Relaxed structures from a DFT study of interstitial H near the interface of Si3N4 on Si(001)

They can include metastable forms and reference structures, such as a clean host or a free molecule. Learned potentials proposed many of the starting structures, and made any amorphous part.

A periodic cell (H19N72Si163, charge -1), relaxed in r2SCAN:
254
Lattice="11.5491 0 0 0 11.5491 0 0.5542 0.4135 28.1478" pbc="T T T"
N 6.863 3.531 0.026
Si 6.566 8.95 0.048
N 11.401 5.028 0.086
N 6.559 10.639 0.117
H 0.126 5.981 0.293
N 4.042 3.933 0.465
N 4.161 0.223 0.569
Si 9.716 0.458 0.798
Si 9.925 4.556 0.981
Si 9.722 8.464 0.97
Si 2.483 3.461 1.15
Si 5.646 3.798 1.218
Si 2.553 11.519 1.239
Si 2.821 7.723 1.328
Si 5.65 11.416 1.412
Si 5.217 7.829 1.546
Si 9.972 2.367 2.221
Si 2.132 5.664 2.351
Si 9.774 6.386 2.378
Si 5.891 5.806 2.515
Si 9.635 10.204 2.473
Si 5.996 1.917 2.582
Si 2.17 9.637 2.576
Si 2.271 1.804 2.708
Si 5.724 9.677 2.926
Si 8.041 2.161 3.73
Si 0.188 6.052 3.708
Si 0.204 2.145 3.795
Si 7.88 6.045 3.778
Si 0.099 9.882 3.76
Si 3.973 5.771 3.896
Si 7.835 9.845 3.943
Si 4.15 1.928 4.062
Si 3.849 9.733 4.219
Si 0.196 4.105 5.12
Si 7.937 4.075 5.129
Si 0.169 7.931 5.139
Si 0.17 0.214 5.194
Si 7.903 0.26 5.221
Si 7.861 7.889 5.239
Si 4.05 3.925 5.309
Si 3.949 7.702 5.324
Si 4.005 0.117 5.497
Si 9.839 4.057 6.529
Si 9.814 0.178 6.604
Si 2.073 4.029 6.58
Si 6.026 4.027 6.571
Si 2.013 7.84 6.615
Si 5.939 7.84 6.593
Si 9.814 7.856 6.557
Si 2.009 0.209 6.692
Si 6.024 0.175 6.674
Si 9.824 2.145 7.93
Si 6.01 2.124 7.975
Si 2.056 2.155 8.007
Si 2.066 5.931 7.972
Si 5.993 5.943 7.959
Si 9.825 5.95 7.95
Si 2.069 9.767 7.968
Si 5.975 9.752 7.977
Si 9.811 9.766 7.956
Si 4.048 2.093 9.264
Si 7.922 2.159 9.329
Si 7.899 5.935 9.323
Si 11.725 5.931 9.347
Si 4.037 6.007 9.26
Si 7.887 9.738 9.345
Si 4.018 9.768 9.31
Si 11.699 2.152 9.358
Si 11.723 9.744 9.356
H 2.319 4.017 9.546
Si 3.714 4.063 10.492
Si 4.033 0.168 10.598
Si 7.891 0.185 10.607
Si 11.714 0.176 10.628
Si 7.826 4.065 10.743
Si 7.874 7.814 10.743
Si 11.727 7.817 10.75
Si 4.03 7.852 10.705
Si 11.716 4.062 10.753
Si 5.954 0.228 11.935
Si 5.769 4.093 11.947
Si 2.108 0.214 11.955
Si 9.798 11.675 11.972
Si 9.773 4.075 12.074
Si 2.123 7.828 12.125
Si 5.924 7.824 12.113
Si 9.798 7.784 12.113
Si 2.067 4.095 12.159
Si 9.793 2.069 13.265
Si 5.872 2.168 13.281
Si 2.076 9.86 13.326
Si 5.982 9.871 13.282
Si 2.139 2.104 13.372
Si 9.794 9.76 13.358
Si 5.872 5.875 13.532
Si 2.133 5.942 13.636
Si 9.791 5.912 13.593
Si 7.833 2.024 14.516
Si 11.715 2.02 14.596
Si 4.048 10.022 14.572
Si 7.863 9.74 14.685
Si 11.708 9.782 14.714
Si 4.033 2.19 14.785
Si 7.794 5.847 14.91
Si 11.747 5.936 14.997
Si 4.037 5.933 15.114
Si 7.843 11.727 15.92
Si 4.123 8.223 15.977
Si 11.634 11.726 16.027
Si 4.014 0.282 16.126
Si 7.866 3.744 16.07
Si 11.715 3.793 16.096
Si 7.764 7.863 16.148
Si 11.829 7.985 16.253
Si 3.998 3.807 16.563
H 9.593 9.796 17.155
Si 9.674 0.681 17.286
Si 9.795 3.155 17.278
Si 9.73 8.305 17.311
Si 2.357 8.682 17.396
Si 6.027 11.701 17.389
Si 1.991 11.79 17.398
Si 5.908 8.536 17.469
Si 6.173 3.222 17.636
Si 1.812 3.314 17.726
N 6.073 10.137 18.193
N 2.11 10.25 18.265
N 1.63 1.644 18.484
N 6.281 1.553 18.456
N 2.772 7.44 18.557
H 6.381 6.666 18.801
N 5.661 7.383 18.752
N 9.81 4.001 18.873
N 6.655 4.339 18.944
N 1.343 4.531 18.941
H 11.583 7.184 18.909
H 6.818 10.101 18.9
N 4.024 5.106 19.441
Si 4.183 6.839 19.411
N 11.13 9.893 19.448
Si 9.925 11.159 19.4
Si 1.356 7.337 19.545
Si 9.821 8.715 19.614
Si 8.232 4.07 19.666
Si 11.337 4.251 19.754
Si 1.244 10.152 19.793
Si 0.785 1.369 20.046
N 8.748 10.079 20.128
N 10.672 0.87 20.23
Si 6.422 1.688 20.21
Si 5.378 4.306 20.185
Si 2.476 4.898 20.263
H 10.052 1.656 20.394
N 7.832 2.62 20.611
N 1.632 8.737 20.558
N 5.113 2.709 20.699
N 0.509 2.927 20.655
N 1.749 6.336 20.823
N 1.593 11.538 20.811
H 4.008 10.254 20.868
N 9.301 7.761 20.99
H 6.143 8.679 21.018
N 8.398 5.049 21.085
N 4.161 7.177 21.19
N 10.958 5.069 21.269
N 5.998 0.563 21.501
Si 2.583 7.728 21.533
H 6.525 5.795 21.605
Si 8.355 9.217 21.601
N 5.788 5.104 21.667
Si 9.601 6.15 21.681
N 6.627 9.217 21.737
N 3.096 4.377 21.814
N 3.994 10.397 21.88
Si 11.256 3.488 22.041
Si 8.306 3.588 21.989
Si 4.893 1.797 22.151
Si 4.292 5.707 22.212
Si 2.659 11.475 22.227
Si 5.707 10.573 22.287
N 3.179 1.576 22.361
N 9.791 2.777 22.378
H 11.6 8.759 22.482
Si 2.512 3.108 22.833
H 11.033 11.564 22.798
N 11.314 7.971 23.052
N 2.418 8.079 23.12
N 0.827 3.041 23.214
N 8.971 9.537 23.233
N 9.295 6.414 23.418
N 7.997 3.805 23.704
N 5.448 2.033 23.812
Si 9.824 8.082 23.831
N 2.106 10.838 23.806
N 10.899 11.52 23.808
N 8.23 0.941 23.853
Si 9.112 2.412 23.899
N 4.224 5.946 23.918
Si 1.111 7.43 23.937
N 6.059 10.822 23.998
N 1.362 5.787 24.093
H 4.446 7.923 24.235
Si 9.235 11.078 24.176
Si 2.676 9.248 24.32
Si 6.595 0.88 24.439
N 3.088 3.527 24.373
H 0.601 5.273 24.527
Si 8.396 5.322 24.477
Si 2.831 5.201 24.746
N 4.311 8.821 24.691
Si 11.991 2.742 24.837
Si 0.807 11.538 24.773
N 7.047 6.296 24.884
Si 5.499 5.637 25.02
N 10.284 2.508 25.068
Si 4.472 2.793 25.066
N 1.413 8.433 25.331
Si 5.567 9.767 25.284
N 1.301 1.484 25.53
N 10.103 8.394 25.554
N 5.244 4.135 25.791
N 11.951 4.081 25.901
N 8.815 10.834 25.852
N 9.118 4.879 26.009
N 11.894 10.713 26.145
N 6.583 1.007 26.183
Si 10.31 3.718 26.249
N 3.931 1.727 26.31
N 6.989 8.837 26.276
Si 11.669 9.035 26.264
Si 6.774 7.074 26.443
Si 8.824 9.222 26.354
N 2.819 5.336 26.486
N 4.754 10.578 26.515
N 5.199 6.515 26.57
Si 2.313 1.715 26.939
Si 5.044 0.631 26.999
H 4.053 10.032 26.998
Si 8.008 11.937 27.028
Si 4.447 5.059 27.073
Si 1.421 4.572 27.16
H 10.267 3.249 27.631
Si 8.59 5.08 27.681
N 7.801 6.581 27.683
Si 12.003 11.077 27.826
N 9.042 1.328 27.892
N 2.064 3.179 27.935
H 3 8.318 28.042
N 11.608 9.245 28.027
N 2.045 11.881 27.991
H 7.757 2.976 28.122
H 8.387 7.311 28.078
N 8.847 9 28.062

A periodic cell (H19N72Si163, net moment 1 μB), relaxed in r2SCAN:
254
Lattice="11.5491 0 0 0 11.5491 0 0.5542 0.4135 28.1478" pbc="T T T"
N 6.863 3.526 0.028
Si 6.565 8.945 0.041
N 11.404 5.024 0.091
N 6.559 10.634 0.121
H 0.111 5.987 0.275
N 4.04 3.93 0.465
N 4.159 0.219 0.57
Si 9.718 0.454 0.796
Si 9.924 4.553 0.978
Si 9.721 8.464 0.969
Si 2.482 3.455 1.145
Si 5.643 3.793 1.214
Si 2.551 11.514 1.235
Si 2.814 7.718 1.323
Si 5.646 11.409 1.41
Si 5.21 7.826 1.539
Si 9.969 2.363 2.217
Si 2.126 5.658 2.343
Si 9.77 6.386 2.374
Si 5.885 5.803 2.506
Si 9.635 10.2 2.481
Si 5.992 1.91 2.576
Si 2.164 9.63 2.572
Si 2.267 1.799 2.704
Si 5.712 9.669 2.925
Si 8.036 2.153 3.722
Si 0.184 6.048 3.701
Si 0.201 2.139 3.789
Si 7.873 6.044 3.768
Si 0.101 9.873 3.767
Si 3.966 5.764 3.887
Si 7.823 9.84 3.94
Si 4.145 1.921 4.055
Si 3.837 9.723 4.219
Si 0.181 4.1 5.11
Si 7.928 4.07 5.11
Si 0.169 7.916 5.144
Si 0.165 0.213 5.194
Si 7.891 0.256 5.218
Si 7.851 7.884 5.233
Si 4.045 3.919 5.301
Si 3.946 7.69 5.321
Si 4.003 0.111 5.492
Si 9.823 4.053 6.512
Si 9.804 7.855 6.546
Si 9.804 0.164 6.594
Si 2.061 4.022 6.565
Si 6.021 4.025 6.556
Si 2.02 7.828 6.622
Si 5.932 7.834 6.592
Si 2.012 0.187 6.69
Si 6.013 0.171 6.679
Si 9.799 2.137 7.902
Si 5.97 5.929 7.949
Si 9.805 5.947 7.926
Si 2.035 2.14 7.984
Si 5.981 2.135 7.968
Si 2.052 5.912 7.974
Si 5.969 9.745 7.977
Si 2.066 9.752 7.979
Si 9.805 9.757 7.953
Si 4.015 2.123 9.28
Si 7.906 2.142 9.314
Si 11.67 2.113 9.332
Si 4.022 5.936 9.283
Si 7.885 5.946 9.307
Si 11.691 5.909 9.336
Si 7.882 9.731 9.341
Si 4.016 9.752 9.313
Si 11.716 9.721 9.357
Si 4.017 0.168 10.594
Si 7.889 0.177 10.602
Si 11.711 11.704 10.625
Si 4.049 4.033 10.654
Si 11.656 4.016 10.713
Si 7.877 4.063 10.709
Si 4.012 7.823 10.708
Si 7.87 7.812 10.743
Si 11.726 7.793 10.757
H 2.048 5.607 11.159
Si 5.948 0.219 11.923
Si 2.102 0.231 11.951
Si 2.107 4.235 12.006
Si 9.795 11.666 11.968
Si 5.926 4.078 12.051
Si 9.779 4.063 12.1
Si 2.119 7.83 12.143
Si 5.916 7.825 12.105
Si 9.794 7.78 12.111
Si 2.142 2.144 13.332
Si 5.885 2.122 13.316
Si 9.798 2.052 13.27
Si 2.074 9.878 13.327
Si 5.976 9.868 13.28
Si 9.794 9.755 13.357
Si 5.877 5.912 13.568
Si 9.804 5.918 13.598
Si 2.15 5.965 13.68
Si 7.851 2.016 14.537
Si 11.729 2.047 14.582
Si 4.045 10.033 14.572
Si 7.862 9.737 14.68
Si 11.71 9.791 14.712
Si 4.021 2.217 14.782
Si 7.811 5.846 14.923
Si 11.751 5.936 15.018
Si 4.042 5.935 15.157
Si 7.853 11.716 15.929
Si 4.127 8.238 15.983
Si 11.649 11.74 16.013
Si 4.011 0.296 16.119
Si 7.87 3.743 16.079
Si 11.718 3.797 16.106
Si 7.769 7.868 16.152
Si 11.835 7.998 16.256
Si 4.004 3.811 16.584
H 9.594 9.8 17.147
Si 9.688 0.682 17.285
Si 9.799 3.154 17.285
Si 9.736 8.312 17.314
Si 2.361 8.688 17.402
Si 6.031 11.708 17.389
Si 1.995 11.795 17.401
Si 5.911 8.541 17.474
Si 6.178 3.22 17.646
Si 1.814 3.313 17.735
N 6.072 10.143 18.189
N 2.112 10.256 18.263
N 1.631 1.645 18.484
N 6.287 1.554 18.456
N 2.775 7.439 18.553
N 5.661 7.384 18.748
H 6.387 6.675 18.808
N 9.813 4.001 18.873
N 6.659 4.34 18.945
N 1.345 4.531 18.941
H 11.588 7.184 18.907
H 6.801 10.112 18.913
N 4.027 5.104 19.437
Si 4.185 6.838 19.412
N 11.135 9.892 19.445
Si 9.932 11.158 19.405
Si 1.359 7.336 19.546
Si 9.825 8.716 19.619
Si 8.235 4.07 19.671
Si 11.34 4.252 19.759
Si 1.248 10.153 19.796
Si 0.788 1.37 20.053
N 8.752 10.081 20.127
N 10.675 0.873 20.23
Si 6.427 1.687 20.216
Si 5.38 4.305 20.189
Si 2.479 4.897 20.266
H 10.053 1.655 20.407
N 7.835 2.62 20.611
N 1.639 8.737 20.555
N 5.116 2.707 20.699
N 0.513 2.929 20.657
N 1.753 6.336 20.822
N 1.596 11.539 20.812
H 4.011 10.258 20.869
N 9.302 7.761 20.988
H 6.135 8.664 21.037
N 8.402 5.049 21.086
N 4.165 7.176 21.188
N 10.961 5.069 21.27
N 6.001 0.562 21.502
Si 2.587 7.729 21.534
H 6.527 5.796 21.607
Si 8.355 9.216 21.603
N 5.79 5.104 21.668
Si 9.604 6.15 21.683
N 6.629 9.217 21.737
N 3.1 4.376 21.814
N 3.997 10.396 21.882
Si 11.258 3.488 22.044
Si 8.309 3.588 21.992
Si 4.895 1.796 22.154
Si 4.294 5.706 22.215
Si 2.662 11.474 22.231
Si 5.709 10.572 22.29
N 3.181 1.576 22.361
N 9.793 2.776 22.379
H 11.602 8.765 22.491
Si 2.514 3.107 22.835
H 11.033 11.565 22.798
N 11.315 7.97 23.05
N 2.419 8.078 23.12
N 0.83 3.039 23.215
N 8.972 9.536 23.233
N 9.297 6.413 23.419
N 7.999 3.804 23.705
N 5.45 2.032 23.813
Si 9.825 8.081 23.831
N 2.107 10.837 23.807
N 10.9 11.519 23.808
N 8.23 0.94 23.854
Si 9.113 2.41 23.9
N 4.225 5.945 23.919
Si 1.112 7.428 23.935
N 6.06 10.821 24
N 1.364 5.785 24.091
H 4.445 7.919 24.238
Si 9.237 11.077 24.177
Si 2.678 9.246 24.321
Si 6.596 0.879 24.441
N 3.089 3.526 24.375
H 0.601 5.271 24.524
Si 8.397 5.322 24.478
Si 2.831 5.2 24.746
N 4.312 8.819 24.691
Si 11.992 2.74 24.838
Si 0.807 11.536 24.773
N 7.048 6.296 24.885
Si 5.501 5.635 25.02
N 10.284 2.506 25.07
Si 4.474 2.792 25.067
N 1.414 8.43 25.33
Si 5.567 9.766 25.284
N 1.3 1.482 25.531
N 10.105 8.392 25.555
N 5.245 4.134 25.792
N 11.952 4.08 25.901
N 8.817 10.833 25.854
N 9.118 4.879 26.01
N 11.894 10.71 26.145
N 6.583 1.004 26.186
Si 10.311 3.717 26.249
N 3.931 1.726 26.311
N 6.991 8.835 26.28
Si 11.671 9.032 26.263
Si 6.775 7.071 26.444
Si 8.827 9.221 26.354
N 2.819 5.334 26.487
N 4.756 10.575 26.519
N 5.199 6.514 26.571
Si 2.312 1.712 26.938
Si 5.043 0.629 26.998
H 4.046 10.032 26.992
Si 8.008 11.934 27.03
Si 4.447 5.058 27.072
Si 1.421 4.571 27.159
H 10.266 3.249 27.631
Si 8.588 5.078 27.68
N 7.797 6.579 27.689
Si 12.003 11.073 27.823
N 9.039 1.324 27.899
N 2.061 3.176 27.936
H 2.985 8.313 28.04
N 11.609 9.244 28.029
N 2.043 11.878 27.992
H 7.757 2.972 28.12
H 8.391 7.307 28.075
N 8.848 8.998 28.063

A periodic cell (H19N72Si163, net moment 1 μB), relaxed in r2SCAN:
254
Lattice="11.5491 0 0 0 11.5491 0 0.5542 0.4135 28.1478" pbc="T T T"
N 6.862 3.532 0.026
Si 6.564 8.95 0.041
N 11.404 5.029 0.087
N 6.56 10.639 0.12
H 0.112 5.992 0.267
N 4.038 3.936 0.463
N 4.159 0.222 0.57
Si 9.718 0.459 0.793
Si 9.925 4.56 0.974
Si 9.72 8.47 0.97
Si 2.48 3.461 1.143
Si 5.641 3.801 1.211
Si 2.55 11.52 1.235
Si 2.813 7.728 1.325
Si 5.647 11.416 1.409
Si 5.209 7.836 1.542
Si 9.971 2.372 2.212
Si 2.125 5.667 2.342
Si 9.77 6.392 2.372
Si 5.884 5.811 2.505
Si 9.632 10.209 2.48
Si 5.991 1.92 2.573
Si 2.164 9.64 2.575
Si 2.267 1.807 2.702
Si 5.716 9.681 2.926
Si 8.037 2.167 3.712
Si 0.184 6.061 3.699
Si 0.202 2.154 3.787
Si 7.873 6.054 3.766
Si 0.099 9.889 3.766
Si 3.965 5.777 3.886
Si 7.825 9.855 3.948
Si 4.144 1.937 4.053
Si 3.84 9.739 4.219
Si 0.183 4.115 5.11
Si 7.928 4.079 5.106
Si 0.166 7.931 5.141
Si 0.164 0.231 5.192
Si 7.891 0.281 5.217
Si 7.852 7.892 5.234
Si 4.043 3.934 5.302
Si 3.948 7.705 5.317
Si 4.003 0.129 5.491
Si 9.822 4.061 6.508
Si 9.805 7.864 6.548
Si 9.804 0.192 6.593
Si 2.061 4.046 6.57
Si 6.022 4.032 6.552
Si 5.932 7.841 6.594
Si 2.02 7.854 6.613
Si 2.011 0.214 6.688
Si 6.013 0.197 6.678
Si 9.81 2.16 7.917
Si 5.97 5.93 7.948
Si 9.804 5.949 7.924
Si 9.794 9.78 7.936
Si 2.036 2.166 7.988
Si 5.974 2.154 7.98
Si 2.051 5.948 7.973
Si 2.065 9.778 7.971
Si 5.977 9.765 7.961
Si 4.005 2.174 9.298
Si 7.907 2.156 9.316
Si 7.885 5.948 9.306
Si 4.023 5.973 9.282
Si 11.69 5.952 9.333
Si 7.882 9.745 9.337
Si 4.027 9.802 9.291
Si 11.701 9.782 9.333
Si 11.685 2.174 9.353
Si 4.016 0.2 10.591
Si 7.888 0.188 10.601
Si 11.71 0.195 10.624
Si 3.997 4.09 10.688
Si 7.879 4.071 10.717
Si 7.87 7.819 10.732
Si 4.065 7.878 10.671
Si 11.664 7.86 10.712
Si 11.717 4.084 10.751
H 2.035 6.325 11.155
Si 5.947 0.225 11.921
Si 2.101 0.18 11.951
Si 5.914 4.085 12.046
Si 2.119 7.675 12.031
Si 9.794 11.674 11.967
Si 2.114 4.079 12.118
Si 9.796 4.072 12.093
Si 5.929 7.831 12.106
Si 9.78 7.79 12.115
Si 2.147 2.079 13.35
Si 5.881 2.125 13.314
Si 9.805 2.059 13.268
Si 2.067 9.818 13.305
Si 5.977 9.871 13.276
Si 9.786 9.762 13.358
Si 5.879 5.909 13.567
Si 9.806 5.916 13.597
Si 2.153 5.89 13.676
Si 7.853 2.017 14.529
Si 11.729 2.013 14.59
Si 4.038 9.994 14.557
Si 7.856 9.738 14.683
Si 11.708 9.758 14.703
Si 4.025 2.178 14.791
Si 7.813 5.843 14.922
Si 11.754 5.914 15.015
Si 4.042 5.91 15.156
Si 7.849 11.718 15.925
Si 4.126 8.213 15.984
Si 11.645 11.712 16.013
Si 4.011 0.26 16.118
Si 7.871 3.737 16.078
Si 11.718 3.775 16.102
Si 7.771 7.862 16.149
Si 11.836 7.973 16.255
Si 4.005 3.785 16.584
H 9.606 9.788 17.14
Si 9.685 0.666 17.284
Si 9.799 3.139 17.284
Si 9.738 8.299 17.312
Si 2.359 8.674 17.401
Si 6.03 11.691 17.39
Si 1.991 11.777 17.399
Si 5.912 8.527 17.473
Si 6.178 3.207 17.644
Si 1.814 3.299 17.734
N 6.081 10.127 18.189
N 2.11 10.24 18.263
N 6.285 1.54 18.455
N 1.627 1.63 18.481
N 2.774 7.428 18.553
N 5.662 7.372 18.747
H 6.386 6.661 18.809
N 9.813 3.989 18.871
N 6.658 4.328 18.942
N 1.346 4.519 18.94
H 11.588 7.174 18.906
H 6.817 10.094 18.907
N 4.027 5.095 19.436
Si 4.184 6.828 19.411
N 11.132 9.883 19.446
Si 9.928 11.149 19.405
Si 1.359 7.327 19.546
Si 9.822 8.707 19.617
Si 8.235 4.06 19.669
Si 11.339 4.242 19.756
Si 1.246 10.142 19.797
Si 0.785 1.359 20.051
N 8.748 10.071 20.125
N 10.671 0.863 20.23
Si 6.425 1.678 20.215
Si 5.379 4.295 20.186
Si 2.48 4.887 20.264
H 10.051 1.645 20.41
N 7.834 2.612 20.611
N 1.637 8.727 20.555
N 5.114 2.699 20.696
N 0.512 2.918 20.655
N 1.753 6.325 20.822
N 1.594 11.529 20.811
H 4.009 10.247 20.871
N 9.3 7.754 20.987
H 6.133 8.655 21.041
N 8.401 5.042 21.083
N 4.164 7.168 21.186
N 10.96 5.061 21.266
N 6 0.555 21.503
Si 2.586 7.72 21.535
H 6.528 5.788 21.602
Si 8.354 9.209 21.602
N 5.791 5.096 21.664
Si 9.604 6.143 21.681
N 6.627 9.21 21.74
N 3.101 4.367 21.812
N 3.995 10.389 21.883
Si 11.257 3.481 22.042
Si 8.307 3.582 21.991
Si 4.893 1.79 22.152
Si 4.295 5.698 22.212
Si 2.661 11.467 22.23
Si 5.708 10.566 22.291
N 3.179 1.569 22.361
N 9.792 2.77 22.378
H 11.602 8.764 22.491
Si 2.513 3.101 22.834
H 11.032 11.564 22.798
N 11.315 7.968 23.05
N 2.42 8.074 23.12
N 0.829 3.034 23.214
N 8.972 9.533 23.232
N 9.297 6.409 23.416
N 7.998 3.802 23.704
N 5.448 2.03 23.811
Si 9.825 8.078 23.831
N 2.106 10.833 23.807
N 10.9 11.518 23.808
N 8.229 0.937 23.853
Si 9.112 2.407 23.9
N 4.226 5.941 23.915
Si 1.111 7.425 23.935
N 6.059 10.818 24
N 1.363 5.782 24.086
H 4.445 7.918 24.239
Si 9.236 11.075 24.176
Si 2.677 9.242 24.321
Si 6.595 0.877 24.44
N 3.088 3.523 24.373
H 0.601 5.267 24.519
Si 8.396 5.32 24.476
Si 2.831 5.198 24.742
N 4.311 8.817 24.694
Si 11.99 2.739 24.837
Si 0.807 11.535 24.772
N 7.049 6.296 24.884
Si 5.502 5.635 25.017
N 10.283 2.505 25.07
Si 4.474 2.791 25.066
N 1.412 8.427 25.331
Si 5.566 9.765 25.286
N 1.3 1.481 25.53
N 10.103 8.391 25.555
N 5.245 4.134 25.79
N 11.951 4.08 25.898
N 8.817 10.833 25.853
N 9.118 4.879 26.009
N 11.895 10.71 26.145
N 6.583 1.005 26.184
Si 10.311 3.718 26.248
N 3.931 1.726 26.31
N 6.989 8.836 26.28
Si 11.67 9.032 26.264
Si 6.775 7.072 26.441
Si 8.826 9.221 26.353
N 2.818 5.335 26.483
N 4.756 10.574 26.52
N 5.199 6.515 26.568
Si 2.312 1.714 26.936
Si 5.042 0.63 26.997
H 4.047 10.032 26.996
Si 8.008 11.936 27.028
Si 4.446 5.06 27.068
Si 1.42 4.573 27.155
H 10.269 3.254 27.632
Si 8.588 5.081 27.678
N 7.797 6.582 27.687
Si 12.003 11.075 27.823
N 9.04 1.329 27.895
N 2.061 3.179 27.934
H 2.985 8.327 28.042
N 11.608 9.246 28.03
N 2.042 11.881 27.992
H 7.754 2.977 28.119
H 8.39 7.312 28.073
N 8.846 9.001 28.064
